Relaxed crystal structures

CsTiF4 (P4/nmm), relaxed in r2SCAN+U:
{"group": "P4/nmm", "origin": 2, "cell": {"a": 7.995, "c": 6.474}, "sites": [["Cs", "2a", 0.75, 0.25, 0], ["Cs", "2c", 0.25, 0.25, 0.0616], ["Ti", "4e", 0, 0, 0.5], ["F", "8i", 0.25, 0.5047, 0.4389], ["F", "8j", 0.0369, 0.0369, 0.785]]}

Rb4Ag2Ti3F20 (I-4m2), relaxed in r2SCAN+U:
{"group": "I-4m2", "cell": {"a": 5.979, "c": 33.114}, "sites": [["Rb", "4f", 0, 0.5, 0.1751], ["Rb", "4f", 0, 0.5, 0.9411], ["Ag", "4e", 0, 0, 0.2482], ["Ti", "2a", 0, 0, 0], ["Ti", "4e", 0, 0, 0.1202], ["F", "8g", 0.2169, 0.2169, 0], ["F", "4e", 0, 0, 0.0596], ["F", "16j", 0.2178, 0.2185, 0.119], ["F", "4e", 0, 0, 0.1771], ["F", "8h", 0.2384, 0.7384, 0.25]]}

AgCd2Ti2F14 (P21), relaxed in r2SCAN+U:
{"group": "P2_1", "cell": {"a": 17.963, "b": 5.674, "c": 5.212, "beta": 91.15}, "sites": [["Ag", "2a", 0.001, 0, 0.7646], ["Cd", "2a", 0.1739, 0.8104, 0.2278], ["Cd", "2a", 0.3941, 0.2216, 0.7478], ["Ti", "2a", 0.1823, 0.3077, 0.7364], ["Ti", "2a", 0.3895, 0.7226, 0.2448], ["F", "2a", 0.9426, 0.3029, 0.9354], ["F", "2a", 0.0201, 0.6991, 0.5577], ["F", "2a", 0.277, 0.2667, 0.6012], ["F", "2a", 0.091, 0.3199, 0.8934], ["F", "2a", 0.1481, 1.0284, 0.5672], ["F", "2a", 0.209, 0.5909, 0.8923], ["F", "2a", 0.1509, 0.4729, 0.4382], ["F", "2a", 0.215, 0.1235, 1.0171], ["F", "2a", 0.4874, 0.6894, 0.1277], ["F", "2a", 0.2922, 0.7597, 0.3605], ["F", "2a", 0.3637, 0.4384, 0.0836], ["F", "2a", 0.4175, 1.006, 0.4043], ["F", "2a", 0.3645, 0.8905, 0.9459], ["F", "2a", 0.4163, 0.556, 0.5421]]}

CuZn2Ti2F14 (P21), relaxed in r2SCAN+U:
{"group": "P2_1", "cell": {"a": 17.531, "b": 5.385, "c": 5.047, "beta": 93.11}, "sites": [["Cu", "2a", 0.0322, 0, 0.7197], ["Zn", "2a", 0.1769, 0.8173, 0.1882], ["Zn", "2a", 0.3966, 0.248, 0.7332], ["Ti", "2a", 0.1878, 0.3154, 0.7004], ["Ti", "2a", 0.3911, 0.749, 0.2307], ["F", "2a", 0.9269, 0.3369, 0.9741], ["F", "2a", 0.0039, 0.6905, 0.5709], ["F", "2a", 0.286, 0.2809, 0.5857], ["F", "2a", 0.0891, 0.3003, 0.8326], ["F", "2a", 0.1577, 0.02, 0.5109], ["F", "2a", 0.21, 0.6058, 0.882], ["F", "2a", 0.1556, 0.5018, 0.4006], ["F", "2a", 0.217, 0.1201, -0.0028], ["F", "2a", 0.4936, 0.7235, 0.1364], ["F", "2a", 0.2899, 0.7753, 0.3247], ["F", "2a", 0.3686, 0.4546, 0.0441], ["F", "2a", 0.4167, 0.0418, 0.4146], ["F", "2a", 0.3693, 0.9359, 0.9228], ["F", "2a", 0.4167, 0.5628, 0.5359]]}

Rb2CuTi2F12 (P21), relaxed in r2SCAN+U:
{"group": "P2_1", "cell": {"a": 17.279, "b": 5.285, "c": 5.56, "beta": 81.9}, "sites": [["Rb", "2a", 0.3542, 0.5, 0.3516], ["Rb", "2a", 0.0826, -0.0086, 0.715], ["Cu", "2a", 0.5033, 0.0481, 0.2467], ["Ti", "2a", 0.2969, 0.9224, 0.8911], ["Ti", "2a", 0.1437, 0.4225, 0.1803], ["F", "2a", 0.2198, 0.1949, 0.9677], ["F", "2a", 0.3595, 0.1225, 0.6937], ["F", "2a", 0.362, 0.642, 0.845], ["F", "2a", 0.3393, 0.0038, 0.1691], ["F", "2a", 0.2407, 0.8145, 0.6569], ["F", "2a", 0.4917, 0.3039, 0.0082], ["F", "2a", 0.5046, 0.2961, 0.5014], ["F", "2a", 0.2215, 0.697, 0.1144], ["F", "2a", 0.0752, 0.6247, 0.3657], ["F", "2a", 0.0763, 0.1543, 0.2205], ["F", "2a", 0.1053, 0.5067, 0.8981], ["F", "2a", 0.1963, 0.3184, 0.4247]]}

Rb2CuTi2F12 (C2/m), relaxed in r2SCAN+U:
{"group": "C2/m", "cell": {"a": 10.157, "b": 5.546, "c": 10.449, "beta": 111.62}, "sites": [["Rb", "4i", 0.1211, 0, 0.3873], ["Cu", "2a", 0, 0, 0], ["Ti", "4i", 0.2622, 0, 0.7742], ["F", "4i", 0.1544, 0, 0.8839], ["F", "4i", 0.3687, 0, 0.6619], ["F", "8j", 0.1124, 0.2466, 0.1188], ["F", "8j", 0.1499, 0.2307, 0.6598]]}

Rb2CuTi2F12 (P-1), relaxed in r2SCAN+U:
{"group": "P-1", "cell": {"a": 17.192, "b": 5.291, "c": 5.546, "alpha": 90.16, "beta": 89.86, "gamma": 95.86}, "sites": [["Cu", "1e", 0.5, 0.5, 0], ["Cu", "1f", 0.5, 0, 0.5], ["Rb", "2i", 0.3534, 0.4039, 0.5071], ["Rb", "2i", 0.0823, 0.8024, 0.7427], ["Ti", "2i", 0.2967, 0.8024, 0.0162], ["Ti", "2i", 0.1437, 0.2525, 0.235], ["F", "2i", 0.2201, 0.0524, 0.052], ["F", "2i", 0.3609, 0.0141, 0.8397], ["F", "2i", 0.3617, 0.5431, 0.0034], ["F", "2i", 0.337, 0.9041, 0.3132], ["F", "2i", 0.2402, 0.6734, 0.7581], ["F", "2i", 0.2208, 0.5544, 0.2074], ["F", "2i", 0.075, 0.4276, 0.394], ["F", "2i", 0.0759, 0.9612, 0.2453], ["F", "2i", 0.1054, 0.325, 0.9363], ["F", "2i", 0.1965, 0.1629, 0.5012], ["F", "2i", 0.4933, 0.2375, 0.2437], ["F", "2i", 0.5025, 0.2726, 0.7255]]}
